Relaxed structures: BeAs2

Films of BeAs2 were cut with (001) or (100) faces. Each has the bulk's composition, and bare surfaces. The in-plane lattice was held at the bulk's, and all atoms relaxed.

BeAs2 (P21/c), relaxed in HSE06:
{"group": "P2_1/c", "cell": {"a": 8.634, "b": 7.274, "c": 7.52, "beta": 102.57}, "sites": [["As", "4e", 0.0463, 0.747, 0.3865], ["As", "4e", 0.2391, 0.5081, 0.9238], ["As", "4e", 0.2411, 0.5051, 0.4457], ["As", "4e", 0.3979, 0.587, 0.2238], ["Be", "4e", 0.0931, 0.2488, 0.3983], ["Be", "4e", 0.3849, 0.5949, 0.7213]]}

The (001) surface of BeAs2 (P21/c), 11.0 Å film, relaxed in HSE06:
36
Lattice="8.6287 0 0 0 7.2751 0 0 0 23.2134" pbc="T T F"
As 3.092 3.698 6.345
As 1.464 5.479 6.755
As 3.006 7.156 7.135
Be 2.183 1.904 7.237
As 6.519 0.596 7.671
As 4.71 4.203 8.082
Be 4.836 6.502 8.112
Be 6.299 2.672 8.225
As 1.004 1.875 9.03
Be 0.663 5.514 8.996
As 8.044 3.644 9.257
As 8.113 0.072 9.401
As 3.766 7.246 10.101
As 3.868 3.701 10.328
Be 2.623 1.864 10.545
As 2.226 5.45 10.56
Be 7.329 0.726 11.396
As 7.214 3.046 11.486
As 5.534 6.683 11.727
Be 5.419 4.364 11.818
As 1.893 1.813 12.653
Be 1.497 5.502 12.669
As 0.252 0.063 12.885
As 0.354 3.609 13.112
As 4.635 3.709 13.812
As 4.704 0.006 13.957
Be 3.457 1.877 14.218
As 3.115 5.512 14.183
Be 6.449 6.309 14.988
As 8.039 0.566 15.131
Be 7.912 2.864 15.101
As 6.229 4.233 15.542
Be 1.937 5.542 15.976
As 1.113 3.519 16.079
As 2.655 1.841 16.458
As 1.028 0.06 16.868

The (001) surface of BeAs2 (P21/c), 11.0 Å film, relaxed in PBEsol:
36
Lattice="8.5798 0 0 0 7.2579 0 0 0 23.2134" pbc="T T F"
As 3.037 3.702 6.336
As 1.391 5.463 6.767
Be 2.165 1.897 7.23
As 2.97 7.144 7.161
As 6.436 0.588 7.756
As 4.663 4.184 8.076
Be 4.776 6.449 8.132
Be 6.239 2.666 8.272
As 0.998 1.884 9.024
Be 0.67 5.494 8.982
As 7.976 3.659 9.252
As 8.08 0.057 9.439
As 3.749 7.239 10.086
As 3.852 3.682 10.345
Be 2.608 1.861 10.539
As 2.198 5.436 10.569
Be 7.279 0.747 11.405
As 7.151 3.039 11.487
As 5.525 6.668 11.726
Be 5.397 4.376 11.808
As 1.899 1.807 12.644
Be 1.488 5.49 12.675
As 0.245 0.054 12.868
As 0.347 3.61 13.127
As 4.596 3.686 13.774
As 4.7 0.03 13.961
Be 3.426 1.865 14.231
As 3.098 5.513 14.189
Be 6.437 6.295 14.941
As 8.013 0.555 15.138
Be 7.9 2.82 15.082
As 6.24 4.217 15.458
Be 1.931 5.526 15.983
As 1.126 3.515 16.052
As 2.705 1.834 16.447
As 1.059 0.073 16.877

The (001) surface of BeAs2 (P21/c), 11.0 Å film, relaxed in r2SCAN:
36
Lattice="8.6432 0 0 0 7.2857 0 0 0 23.2134" pbc="T T F"
As 3.075 3.698 6.349
As 1.451 5.479 6.748
As 2.997 7.175 7.076
Be 2.167 1.892 7.214
As 6.508 0.595 7.691
As 4.712 4.209 8.069
Be 4.81 6.518 8.099
Be 6.303 2.68 8.212
As 1.005 1.877 9.021
Be 0.658 5.516 8.992
As 8.05 3.649 9.24
As 8.126 0.066 9.4
As 3.784 7.266 10.1
As 3.872 3.706 10.33
Be 2.626 1.869 10.543
As 2.234 5.466 10.554
Be 7.339 0.73 11.398
As 7.219 3.053 11.48
As 5.551 6.696 11.734
Be 5.431 4.373 11.816
As 1.893 1.823 12.66
Be 1.501 5.512 12.67
As 0.254 0.063 12.884
As 0.342 3.623 13.113
As 4.644 3.709 13.813
As 4.72 0.007 13.973
Be 3.468 1.873 14.222
As 3.122 5.52 14.192
Be 6.466 6.323 15.001
As 8.057 0.566 15.144
Be 7.96 2.875 15.115
As 6.262 4.238 15.522
Be 1.96 5.535 16
As 1.13 3.532 16.137
As 2.675 1.836 16.466
As 1.051 0.056 16.864

The (100) surface of BeAs2 (P21/c), 8.4 Å film, relaxed in HSE06:
24
Lattice="7.2751 0 0 0 7.5203 0 0 0 19.6974" pbc="T T F"
As 4.193 2.796 6.351
As 6.72 6.556 6.351
Be 6.305 2.806 7.044
Be 4.607 6.566 7.044
As 3.696 0.913 7.828
As 7.262 0.944 7.781
As 3.65 4.704 7.781
As 7.216 4.673 7.828
Be 1.826 0.93 9.053
Be 1.811 4.69 9.053
As 5.504 0.948 9.467
As 5.409 4.708 9.467
As 1.771 2.812 10.23
As 1.866 6.572 10.23
Be 5.449 2.83 10.645
Be 5.464 6.59 10.645
As 0.013 2.816 11.916
As 3.579 2.847 11.869
As 0.059 6.607 11.869
As 3.625 6.576 11.916
Be 0.97 0.954 12.653
Be 2.668 4.714 12.653
As 3.082 0.963 13.346
As 0.555 4.724 13.346

The (100) surface of BeAs2 (P21/c), 8.4 Å film, relaxed in PBEsol:
24
Lattice="7.2579 0 0 0 7.5022 0 0 0 19.6974" pbc="T T F"
As 4.17 2.774 6.349
As 6.717 6.525 6.349
Be 6.266 2.784 7.083
Be 4.621 6.535 7.083
As 0.006 0.936 7.779
As 3.683 0.893 7.84
As 7.204 4.644 7.84
As 3.623 4.687 7.779
Be 1.825 0.919 9.057
Be 1.804 4.67 9.057
As 5.504 0.954 9.482
As 5.383 4.706 9.482
As 1.754 2.796 10.215
As 1.875 6.547 10.215
Be 5.433 2.832 10.641
Be 5.454 6.583 10.641
As 7.252 2.815 11.919
As 3.575 2.858 11.858
As 0.054 6.609 11.858
As 3.635 6.566 11.919
Be 0.992 0.966 12.614
Be 2.637 4.717 12.614
As 3.088 0.976 13.348
As 0.541 4.727 13.348

The (100) surface of BeAs2 (P21/c), 8.4 Å film, relaxed in r2SCAN:
24
Lattice="7.2857 0 0 0 7.5367 0 0 0 19.6974" pbc="T T F"
As 4.194 2.801 6.346
As 6.735 6.57 6.346
Be 6.313 2.81 7.033
Be 4.615 6.579 7.033
As 3.699 0.909 7.822
As 7.277 0.949 7.775
As 3.651 4.718 7.775
As 7.23 4.678 7.822
Be 1.831 0.933 9.053
Be 1.812 4.701 9.053
As 5.513 0.949 9.468
As 5.415 4.718 9.468
As 1.773 2.818 10.229
As 1.87 6.587 10.229
Be 5.455 2.835 10.644
Be 5.474 6.603 10.644
As 0.008 2.819 11.922
As 3.587 2.859 11.875
As 0.056 6.627 11.875
As 3.634 6.587 11.922
Be 0.972 0.957 12.664
Be 2.67 4.726 12.664
As 3.092 0.967 13.351
As 0.551 4.735 13.351
